Relaxed structures: Fm-3m SnF3(111) on P63/mmc MoTe2(0001)

2 cells of SnF3(111) on 6 of MoTe2(0001), with [1-10] along [1-100]; the film is strained by +0.0% and +0.0% in the plane and −0.2% along its normal. The learned potential PET-MAD placed the film on the substrate, for up to three pairs of terminations. DFT then relaxed up to 6 Å on each side of the interface, with the rest of the substrate held and the rest of the film rigid, and the same atoms of each slab alone.

The interface (48 F, 24 Mo, 16 Sn and 48 Te atoms), relaxed in r2SCAN+rVV10:
136
Lattice="0 6.1415 0 -10.6375 0 0 0 0 60.48" pbc="T T F"
Te -8.87 1.024 7.619
Te -5.324 1.024 7.619
Te -1.778 1.024 7.619
Te -7.097 4.094 7.619
Te -3.551 4.094 7.619
Te -0.005 4.094 7.619
Mo -7.099 2.048 9.409
Mo -3.553 2.048 9.409
Mo -0.007 2.048 9.409
Mo -8.871 5.119 9.409
Mo -5.326 5.119 9.409
Mo -1.78 5.119 9.409
Te -8.87 1.024 11.202
Te -5.325 1.024 11.202
Te -1.779 1.024 11.202
Te -7.098 4.094 11.202
Te -3.552 4.094 11.202
Te -0.006 4.094 11.202
Te -7.092 2.047 14.68
Te -3.546 2.047 14.68
Te 0 2.047 14.68
Te -8.865 5.118 14.68
Te -5.319 5.118 14.68
Te -1.773 5.118 14.68
Mo -8.865 1.024 16.476
Mo -5.319 1.024 16.476
Mo -1.773 1.024 16.476
Mo -7.092 4.094 16.476
Mo -3.546 4.094 16.476
Mo 0 4.094 16.476
Te -7.092 2.047 18.271
Te -3.546 2.047 18.271
Te 0 2.047 18.271
Te -8.865 5.118 18.271
Te -5.319 5.118 18.271
Te -1.773 5.118 18.271
Te -8.865 1.024 21.8
Te -5.319 1.024 21.8
Te -1.773 1.024 21.8
Te -7.092 4.094 21.8
Te -3.546 4.094 21.8
Te 0 4.094 21.8
Mo -7.092 2.047 23.595
Mo -3.546 2.047 23.595
Mo 0 2.047 23.595
Mo -8.865 5.118 23.595
Mo -5.319 5.118 23.595
Mo -1.773 5.118 23.595
Te -8.865 1.024 25.391
Te -5.319 1.024 25.391
Te -1.773 1.024 25.391
Te -7.092 4.094 25.391
Te -3.546 4.094 25.391
Te 0 4.094 25.391
Te -7.111 2.061 28.883
Te -3.558 2.062 28.885
Te -0.006 2.056 28.879
Te -8.871 5.128 28.887
Te -5.337 5.136 28.87
Te -1.768 5.132 28.879
Mo -8.88 1.034 30.68
Mo -5.346 1.033 30.672
Mo -1.772 1.038 30.675
Mo -10.636 4.092 30.68
Mo -7.097 4.106 30.677
Mo -3.56 4.129 30.658
Te -3.569 2.083 32.427
Te -1.771 5.119 32.45
Te -7.11 2.06 32.476
Te -0.008 2.05 32.486
Te -8.868 5.126 32.478
Te -5.329 5.134 32.468
F -10.564 4.043 35.27
Sn -3.091 0.555 35.525
F -5.425 1.242 35.493
F -2.273 2.635 35.879
F -4.883 5.071 36.527
F -1.845 5.336 36.819
Sn -0.813 3.594 36.904
F -7.693 0.016 37.151
F -10.568 1.85 37.159
Sn -5.813 0.511 37.301
F -3.817 1.087 37.493
F -6.225 2.268 38.007
F -10.104 4.562 38.02
F -1.852 3.296 38.531
Sn -9.505 0.398 38.916
Sn -4.252 3.64 39.038
F -5.628 5.78 39.035
F -0.848 0.46 40.296
F -3.221 1.909 40.319
F -8.541 2.164 40.308
F -6.167 3.531 40.296
F -8.54 4.98 40.319
F -3.222 5.235 40.308
Sn -2.438 0.493 41.466
Sn -7.756 3.564 41.466
F -4.027 0.522 42.634
F -1.653 1.895 42.622
F -6.97 2.15 42.615
F -9.346 3.593 42.634
F -6.972 4.966 42.622
F -1.652 5.221 42.615
Sn -5.983 0.493 43.968
Sn -0.664 3.564 43.968
F -7.94 0.46 45.3
F -10.313 1.909 45.323
F -4.995 2.164 45.312
F -2.621 3.531 45.3
F -4.994 4.98 45.323
F -10.313 5.235 45.312
Sn -9.529 0.493 46.469
Sn -4.21 3.564 46.469
F -0.482 0.522 47.637
F -8.745 1.895 47.626
F -3.425 2.15 47.619
F -5.8 3.593 47.637
F -3.426 4.966 47.626
F -8.743 5.221 47.619
Sn -2.362 0.581 48.933
F -1.12 2.678 49.055
Sn -7.764 3.508 49.068
F -4.712 0.234 49.664
F -0.462 5.297 49.906
F -7.004 1.61 50.08
F -2.849 4.124 50.74
F -9.574 3.056 50.766
Sn -0.818 3.586 50.772
F -6.839 4.971 50.771
Sn -5.842 0.474 51.236
F -4.673 2.131 51.546
F -1.708 2.003 51.639
F -4.56 5.439 52.273
F -1.027 4.355 52.576
Sn -3.437 3.522 52.704
F -6.811 0.905 52.828

The strained slab of Fm-3m SnF3(111) alone (48 F and 16 Sn atoms), relaxed in r2SCAN+rVV10:
64
Lattice="0 6.1415 0 -10.6375 0 0 0 0 30.72" pbc="T T F"
F -10.568 3.971 6.548
Sn -3.173 0.507 6.736
F -5.506 1.226 6.801
F -2.22 2.497 7.147
F -4.896 5.059 7.796
F -1.931 5.29 7.94
Sn -0.836 3.575 8.171
F -7.701 6.121 8.545
Sn -5.821 0.486 8.608
F -10.541 1.883 8.575
F -3.805 1.042 8.703
F -10.213 4.644 9.296
F -6.204 2.224 9.372
F -1.924 3.341 9.774
Sn -9.519 0.411 10.279
F -5.564 5.756 10.339
Sn -4.274 3.645 10.406
F -0.857 0.461 11.665
F -3.231 1.91 11.688
F -8.55 2.165 11.677
F -6.176 3.532 11.665
F -8.55 4.981 11.688
F -3.231 5.235 11.677
Sn -2.447 0.494 12.835
Sn -7.766 3.565 12.835
F -4.037 0.523 14.003
F -1.662 1.896 13.991
F -6.98 2.151 13.984
F -9.355 3.594 14.003
F -6.981 4.967 13.991
F -1.661 5.222 13.984
Sn -5.992 0.494 15.337
Sn -0.673 3.565 15.337
F -7.949 0.461 16.669
F -10.322 1.91 16.692
F -5.004 2.165 16.681
F -2.63 3.532 16.669
F -5.004 4.981 16.692
F -10.323 5.235 16.681
Sn -9.539 0.494 17.838
Sn -4.22 3.565 17.838
F -0.491 0.523 19.007
F -8.754 1.896 18.995
F -3.434 2.151 18.988
F -5.81 3.594 19.007
F -3.435 4.967 18.995
F -8.753 5.222 18.988
Sn -2.371 0.582 20.302
F -1.129 2.679 20.424
Sn -7.774 3.509 20.437
F -4.721 0.235 21.033
F -0.471 5.298 21.275
F -7.013 1.61 21.449
F -9.583 3.057 22.135
Sn -0.827 3.586 22.141
F -2.859 4.124 22.109
F -6.848 4.971 22.14
Sn -5.851 0.475 22.605
F -4.682 2.132 22.915
F -1.717 2.003 23.008
F -4.569 5.44 23.642
F -1.036 4.356 23.945
Sn -3.446 3.523 24.073
F -6.82 0.905 24.197
